Relaxed surfaces of CsTe20Sc16 (C2/m)

Miller indices refer to the conventional cell with roughly a = 21.5 Å, b = 4.1 Å, c = 26.5 Å, beta = 116.8°. A slab's termination, or an adsorbate's site, needn't be the most stable one. Unless it was free, the lattice is the bulk crystal's, which may come from another functional.

A (51-4) slab (4 Cs, 64 Sc and 80 Te atoms), relaxed in r2SCAN+rVV10:
148
Lattice="14.9408 0 0 -5.1096 23.8288 0 0 0 29.2456" pbc="T T F"
Te 1.026 18.506 8.181
Te 11.003 1.683 8.333
Te 12.165 11.563 8.324
Te -3.351 21.706 8.576
Sc -0.963 20.463 8.981
Te 11.842 5.503 9.1
Te 5.064 18.738 9.13
Te 1.108 11.938 9.303
Sc -1.111 17.022 9.469
Sc 10.042 10.351 9.727
Sc -1.258 13.572 9.835
Sc 2.766 20.424 9.763
Te 11.477 15.457 9.934
Te 7.608 8.769 9.965
Te 0.715 22.384 10.004
Cs 3.87 1.842 10.144
Te 9.023 18.8 10.06
Sc 9.838 7.053 10.205
Te 4.981 11.945 10.177
Te 1.122 5.318 10.26
Sc 2.787 17.316 10.279
Sc 10.191 3.414 10.36
Sc -1.151 10.464 10.392
Sc 11.771 0.269 10.478
Sc 6.754 20.548 10.692
Sc 2.87 13.72 10.847
Te 7.646 2.183 11.01
Sc -1.195 6.636 11.035
Te 4.48 22.418 10.993
Te 0.589 15.543 11.137
Sc -4.085 20.875 11.14
Te 5.185 5.463 11.188
Sc 6.717 17.456 11.201
Sc 2.735 10.612 11.32
Te -1.759 19.042 11.318
Te 11.656 8.772 11.435
Te 9.098 12.341 11.367
Te 8.631 22.555 11.752
Sc 2.816 6.893 11.854
Te 4.549 15.767 12.008
Sc 10.78 17.46 11.979
Sc 6.807 10.743 12.071
Te 0.534 8.846 12.164
Te 2.191 19.276 12.282
Te 9.194 5.52 12.439
Te -1.781 12.422 12.4
Te 11.588 2.202 12.458
Sc 6.836 7.321 12.54
Sc -0.091 21.162 12.542
Sc 10.863 14.217 12.558
Te -2.428 22.749 12.742
Te 8.5 15.922 12.948
Cs 0.629 2.43 13.017
Te 4.531 9.095 13.041
Sc 9.042 0.798 13.092
Sc 6.755 3.915 13.15
Sc -0.022 17.625 13.175
Te 6.203 19.383 13.23
Sc 10.846 10.83 13.277
Te 2.249 12.573 13.375
Te 13.178 5.609 13.584
Sc 3.942 21.2 13.633
Sc -0.025 14.342 13.743
Sc 10.911 7.363 13.946
Te -2.381 16.078 14.005
Te 10.287 19.56 13.981
Te 1.647 22.955 14.023
Te 4.515 2.435 14.097
Te 8.537 9.22 14.091
Te 6.266 12.729 14.135
Sc 3.859 17.77 14.083
Sc -0.076 10.954 14.217
Te 2.218 5.838 14.379
Sc 7.997 21.398 14.425
Sc -0.061 7.571 14.82
Te 5.717 23.132 14.867
Sc 8.012 18.015 15.029
Te 8.53 2.706 15.149
Te 1.67 16.24 15.11
Te 6.289 6.015 15.223
Sc 4.077 11.199 15.163
Te 10.317 12.891 15.24
Te -0.602 19.75 15.155
Te 12.59 9.409 15.265
Sc -2.975 21.607 15.299
Sc 7.96 14.627 15.503
Sc 3.993 7.77 15.613
Te 9.698 23.36 15.661
Te 5.687 16.397 15.87
Te 1.733 9.586 16.016
Sc -2.91 18.139 15.968
Sc 6.29 1.225 16.096
Sc 7.958 11.344 16.07
Cs 12.417 2.71 16.229
Sc 4.004 4.343 16.153
Te 3.405 19.874 16.205
Te -0.565 13.048 16.297
Te 10.364 6.221 16.504
Sc 8.026 7.808 16.704
Sc -2.928 14.752 16.688
Sc 1.1 21.649 16.705
Te 1.458 2.938 16.788
Te 9.716 16.547 16.846
Te -1.258 23.45 16.806
Te 5.744 9.694 16.963
Te 7.402 20.123 17.082
Te 3.386 13.202 17.237
Sc 1.129 18.226 17.175
Sc 12.096 11.509 17.267
Sc 5.119 22.077 17.391
Te -0.696 6.414 17.493
Te -3.72 20.197 17.811
Te 9.695 9.927 17.928
Te -1.162 16.629 17.878
Sc 5.201 18.357 17.925
Sc 1.218 11.513 18.044
Sc 12.021 8.094 18.106
Te 7.346 13.427 18.109
Te 2.751 23.507 18.058
Te 5.399 2.957 18.235
Sc 9.131 22.333 18.211
Te 3.456 6.552 18.252
Sc 5.065 15.249 18.398
Sc 1.182 8.421 18.553
Sc 1.275 4.872 18.768
Sc 2.854 1.727 18.886
Sc 9.087 18.505 18.854
Sc 5.149 11.653 18.966
Sc -1.903 21.917 19.041
Te 6.814 23.651 18.986
Cs 9.175 3.299 19.102
Te 2.955 17.025 19.069
Te 7.221 6.586 19.242
Te -1.087 10.169 19.186
Te 11.4 13.512 19.311
Te 0.328 20.2 19.28
Sc 9.194 15.398 19.411
Sc 5.17 8.546 19.483
Sc -2.107 18.618 19.519
Sc 9.047 11.947 19.777
Te 6.828 17.032 19.943
Te 2.871 10.231 20.116
Te -3.906 23.466 20.145
Sc 8.899 8.507 20.264
Te 11.286 7.263 20.67
Te 2.043 3.458 20.913
Te 10.712 17.407 20.921
Te 6.909 10.464 21.065

A (201) slab (4 Cs, 64 Sc and 80 Te atoms), relaxed in r2SCAN+rVV10 with the first 62 atoms held:
148
Lattice="8.3101 0 0 -2.0775 32.6001 0 0 0 31.8856" pbc="T T F"
Sc 0 29.928 12.546
Sc 4.155 29.928 12.546
Sc 0 2.213 12.703
Sc 4.155 2.213 12.703
Te 2.078 27.805 12.89
Te 6.233 27.805 12.89
Te 0 5 13.397
Te 4.155 5 13.397
Te 0 14.627 13.873
Te 4.155 14.627 13.873
Sc 2.078 12.478 14.204
Sc 6.233 12.478 14.204
Sc 0 17.535 14.287
Sc 4.155 17.535 14.287
Te 0 24.537 14.34
Te 4.155 24.537 14.34
Te 0 10.542 14.441
Te 4.155 10.542 14.441
Sc 2.078 22.479 14.638
Sc 6.233 22.479 14.638
Te 2.078 1.786 14.839
Te 6.233 1.786 14.839
Te 0 20.426 14.893
Te 4.155 20.426 14.893
Sc 0 27.4 14.945
Sc 4.155 27.4 14.945
Sc 2.078 32.318 15.102
Sc 6.233 32.318 15.102
Te 0 30.269 15.505
Te 4.155 30.269 15.505
Cs 2.078 7.431 15.943
Cs 6.233 7.431 15.943
Te 2.078 17.193 16.381
Te 6.233 17.193 16.381
Sc 0 15.144 16.784
Sc 4.155 15.144 16.784
Sc 2.078 20.062 16.94
Sc 6.233 20.062 16.94
Te 2.078 13.076 17.046
Te 6.233 13.076 17.046
Te 2.078 27.036 16.992
Te 6.233 27.036 16.992
Sc 0 24.983 17.247
Sc 4.155 24.983 17.247
Te 0 4.319 17.444
Te 4.155 4.319 17.444
Te 2.078 22.925 17.545
Te 6.233 22.925 17.545
Sc 2.078 29.927 17.599
Sc 6.233 29.927 17.599
Sc 2.078 2.384 17.682
Sc 6.233 2.384 17.682
Te 0 0.235 18.013
Te 4.155 0.235 18.013
Te 0 9.862 18.489
Te 4.155 9.862 18.489
Te 0 19.657 18.995
Te 4.155 19.657 18.995
Sc 0 12.648 19.183
Sc 4.155 12.648 19.183
Sc 2.078 17.534 19.34
Sc 6.233 17.534 19.34
Te 0 10.007 8.578
Te 4.155 10.008 8.578
Cs 6.23 32.507 8.673
Te 0 19.68 8.757
Te 4.155 19.68 8.757
Te 0 5.957 9.227
Te 4.155 5.959 9.231
Sc 2.078 8.027 9.225
Sc 6.231 8.027 9.225
Sc 0 12.766 9.494
Sc 4.155 12.767 9.495
Te 0 15.646 9.573
Te 4.155 15.646 9.573
Sc 2.077 17.852 9.598
Sc 6.233 17.852 9.598
Te 0 29.26 9.637
Te 4.155 29.26 9.637
Te 0.001 25.149 10.033
Te 4.154 25.149 10.032
Sc 0 22.239 10.055
Sc 4.155 22.238 10.054
Sc 2.077 27.369 10.108
Sc 6.233 27.367 10.108
Te 2.08 2.492 10.731
Te 6.23 2.493 10.731
Te 2.077 12.251 11.302
Te 6.233 12.251 11.302
Sc 2.075 5.268 11.387
Sc 6.235 5.268 11.387
Sc 0 10.174 11.593
Sc 4.155 10.174 11.593
Sc 2.078 15.148 11.752
Sc 6.232 15.148 11.752
Te 2.078 21.897 11.844
Te 6.232 21.896 11.844
Te 2.077 8.194 11.994
Te 6.233 8.194 11.994
Sc 2.078 24.853 12.212
Sc 6.232 24.851 12.212
Te 2.078 31.885 12.229
Te 6.233 31.884 12.267
Te 2.078 18.018 12.369
Te 6.232 18.018 12.369
Te 0 29.444 19.517
Te 4.155 29.444 19.517
Te 0 15.578 19.618
Te 4.155 15.577 19.656
Sc 0 22.611 19.673
Sc 4.155 22.609 19.673
Te 2.077 6.668 19.892
Te 6.233 6.668 19.892
Te 0 25.566 20.042
Te 4.155 25.565 20.042
Sc 0 32.314 20.134
Sc 4.155 32.314 20.134
Sc 0 4.688 20.293
Sc 4.155 4.688 20.293
Sc 2.075 9.594 20.498
Sc 6.235 9.594 20.498
Te 2.078 2.611 20.584
Te 6.233 2.611 20.584
Te 2.08 12.369 21.155
Te 6.23 12.369 21.155
Sc 0 20.095 21.777
Sc 4.155 20.093 21.777
Sc 2.078 25.224 21.831
Sc 6.232 25.223 21.831
Te 2.078 22.313 21.853
Te 6.232 22.313 21.853
Te 2.078 18.202 22.249
Te 6.233 18.202 22.249
Sc 0 29.61 22.287
Sc 4.156 29.61 22.287
Te 2.078 31.816 22.313
Te 6.233 31.816 22.312
Sc 0 2.095 22.392
Sc 4.155 2.095 22.391
Sc 2.079 6.835 22.66
Sc 6.232 6.835 22.66
Te 0 8.905 22.658
Te 4.155 8.903 22.655
Te 2.078 27.782 23.129
Te 6.233 27.782 23.129
Cs 0.003 14.955 23.212
Te 0 4.855 23.308
Te 4.155 4.854 23.308
